Relaxed surfaces of Rh2Pd13 (P-1)

Miller indices refer to the conventional cell with roughly a = 4.8 Å, b = 6.2 Å, c = 8.4 Å, alpha = 102.9°, beta = 106.6°, gamma = 97.3°. A slab's termination, or an adsorbate's site, needn't be the most stable one. Unless it was free, the lattice is the bulk crystal's, which may come from another functional.

A (-113) slab (52 Pd and 8 Rh atoms, net moment 26.9 μB), relaxed in RPBE:
60
Lattice="7.4239 0 0 -2.6234 13.7906 0 0 0 21.2528" pbc="T T F"
Pd 1.6 0.366 7.169
Pd 6.385 1.288 7.164
Pd 3.72 2.198 7.175
Pd 3.197 4.896 7.185
Pd 0.533 5.808 7.184
Pd 5.301 6.705 7.192
Pd 2.668 7.648 7.204
Pd 0.025 8.559 7.215
Pd 4.791 9.497 7.2
Pd 2.135 10.431 7.2
Pd -0.516 11.353 7.198
Pd 4.266 12.281 7.2
Pd 1.627 13.206 7.186
Rh 1.011 3.101 7.296
Rh 5.895 3.978 7.294
Pd 7.421 0.002 9.48
Pd 4.775 0.921 9.481
Pd 2.13 1.849 9.477
Pd -0.519 2.765 9.505
Pd 4.259 3.705 9.483
Pd 1.62 4.623 9.485
Pd -1.036 5.543 9.485
Rh 3.702 6.458 9.481
Rh 1.119 7.345 9.48
Pd -1.572 8.261 9.498
Pd 3.187 9.182 9.501
Pd 0.526 10.089 9.513
Pd 5.314 11.02 9.519
Pd 2.672 11.933 9.513
Pd 0.022 12.867 9.472
Pd 3.177 0.596 11.748
Pd 4.787 5.219 11.74
Pd 2.145 6.133 11.734
Pd -0.491 7.064 11.74
Pd 0.529 1.513 11.775
Pd 5.307 2.441 11.772
Pd 2.662 3.36 11.773
Pd 0.013 4.285 11.781
Pd 4.272 7.97 11.751
Pd 1.607 8.891 11.754
Rh -1.084 9.807 11.772
Rh 3.757 10.695 11.772
Pd 1.071 11.61 11.767
Pd -1.584 12.529 11.768
Pd 3.201 13.447 11.77
Rh 1.648 0.261 13.956
Pd 0.01 8.593 14.038
Pd 4.791 9.504 14.048
Rh 1.564 13.175 13.959
Pd 6.362 1.164 14.078
Pd 3.697 2.074 14.089
Pd 1.058 2.996 14.084
Pd 5.833 3.947 14.067
Pd 3.194 4.871 14.053
Pd 0.552 5.799 14.055
Pd 5.324 6.721 14.053
Pd 2.668 7.655 14.053
Pd 2.158 10.447 14.061
Pd -0.497 11.344 14.069
Pd 4.262 12.256 14.068

A (-113) slab with CO added as an adsorbate (1 C, 1 O, 52 Pd and 8 Rh atoms, net moment 23.7 μB), relaxed in RPBE with the first 30 atoms held:
62
Lattice="7.4239 0 0 -2.6234 13.7906 0 0 0 21.2528" pbc="T T F"
Pd 1.6 0.366 5.919
Pd 6.385 1.288 5.914
Pd 3.72 2.198 5.925
Pd 3.197 4.896 5.935
Pd 0.533 5.808 5.934
Pd 5.301 6.705 5.942
Pd 4.791 9.497 5.95
Pd -0.516 11.353 5.948
Pd 4.266 12.281 5.95
Pd 1.627 13.206 5.936
Rh 1.011 3.101 6.046
Rh 5.895 3.978 6.044
Pd 2.668 7.648 5.954
Pd 0.025 8.559 5.965
Pd 2.135 10.431 5.95
Pd 7.421 0.002 8.23
Pd 4.775 0.921 8.231
Pd 2.13 1.849 8.227
Pd 4.259 3.705 8.233
Pd 1.62 4.623 8.235
Pd -1.036 5.543 8.235
Rh 3.702 6.458 8.231
Rh 1.119 7.345 8.23
Pd -1.572 8.261 8.248
Pd 0.022 12.867 8.222
Pd -0.519 2.765 8.255
Pd 3.187 9.182 8.251
Pd 0.526 10.089 8.263
Pd 5.314 11.02 8.269
Pd 2.672 11.933 8.263
Pd 3.189 0.582 10.523
Pd 0.535 1.507 10.52
Pd 5.311 2.438 10.521
Pd 2.668 3.355 10.52
Pd 0.016 4.289 10.526
Pd 4.789 5.223 10.487
Pd 2.147 6.137 10.482
Pd -0.489 7.071 10.49
Pd 4.273 7.977 10.5
Pd 1.61 8.903 10.503
Rh -1.076 9.818 10.52
Rh 3.758 10.701 10.516
Pd 1.084 11.628 10.532
Pd -1.584 12.532 10.514
Pd 3.19 13.446 10.535
Rh 1.61 0.286 12.701
Pd 6.381 1.185 12.828
Pd 3.691 2.098 12.835
Pd 1.056 3.018 12.825
Pd 5.83 3.961 12.812
Pd 3.193 4.884 12.799
Pd 0.551 5.808 12.804
Pd 5.325 6.728 12.802
Pd 2.67 7.659 12.802
Pd 0.012 8.594 12.785
Pd 4.796 9.505 12.791
Pd 2.163 10.429 12.81
Pd -0.503 11.344 12.81
Pd 4.276 12.258 12.814
Rh 1.583 13.182 12.913
C 1.597 13.168 14.731
O 1.601 13.161 15.895

A (-113) slab with CO added as an adsorbate (1 C, 1 O, 52 Pd and 8 Rh atoms, net moment 23.2 μB), relaxed in RPBE with the first 30 atoms held:
62
Lattice="7.4239 0 0 -2.6234 13.7906 0 0 0 21.2528" pbc="T T F"
Pd 1.6 0.366 5.919
Pd 6.385 1.288 5.914
Pd 3.72 2.198 5.925
Pd 3.197 4.896 5.935
Pd 0.533 5.808 5.934
Pd 5.301 6.705 5.942
Pd 4.791 9.497 5.95
Pd -0.516 11.353 5.948
Pd 4.266 12.281 5.95
Pd 1.627 13.206 5.936
Rh 1.011 3.101 6.046
Rh 5.895 3.978 6.044
Pd 2.668 7.648 5.954
Pd 0.025 8.559 5.965
Pd 2.135 10.431 5.95
Pd 7.421 0.002 8.23
Pd 4.775 0.921 8.231
Pd 2.13 1.849 8.227
Pd 4.259 3.705 8.233
Pd 1.62 4.623 8.235
Pd -1.036 5.543 8.235
Rh 3.702 6.458 8.231
Rh 1.119 7.345 8.23
Pd -1.572 8.261 8.248
Pd 0.022 12.867 8.222
Pd -0.519 2.765 8.255
Pd 3.187 9.182 8.251
Pd 0.526 10.089 8.263
Pd 5.314 11.02 8.269
Pd 2.672 11.933 8.263
Pd 3.182 0.59 10.527
Pd 0.537 1.516 10.518
Pd 5.315 2.442 10.52
Pd 2.672 3.363 10.52
Pd 0.021 4.292 10.526
Pd 4.794 5.227 10.487
Pd 2.152 6.14 10.481
Pd -0.486 7.073 10.489
Pd 4.276 7.981 10.502
Pd 1.611 8.903 10.505
Rh -1.078 9.82 10.522
Rh 3.757 10.709 10.52
Pd 1.078 11.622 10.517
Pd -1.584 12.539 10.516
Pd 3.204 13.453 10.517
Rh 1.622 0.297 12.808
Pd 6.395 1.182 12.822
Pd 3.727 2.135 12.84
Pd 1.068 3.03 12.826
Pd 5.845 3.972 12.81
Pd 3.202 4.896 12.801
Pd 0.559 5.82 12.804
Pd 5.332 6.737 12.803
Pd 2.676 7.667 12.805
Pd 0.016 8.599 12.787
Pd 4.794 9.514 12.795
Pd 2.165 10.443 12.813
Pd -0.508 11.325 12.804
Pd 4.244 12.269 12.821
Rh 1.603 13.186 12.819
C 0.28 13.591 14.247
O 0.272 13.58 15.435
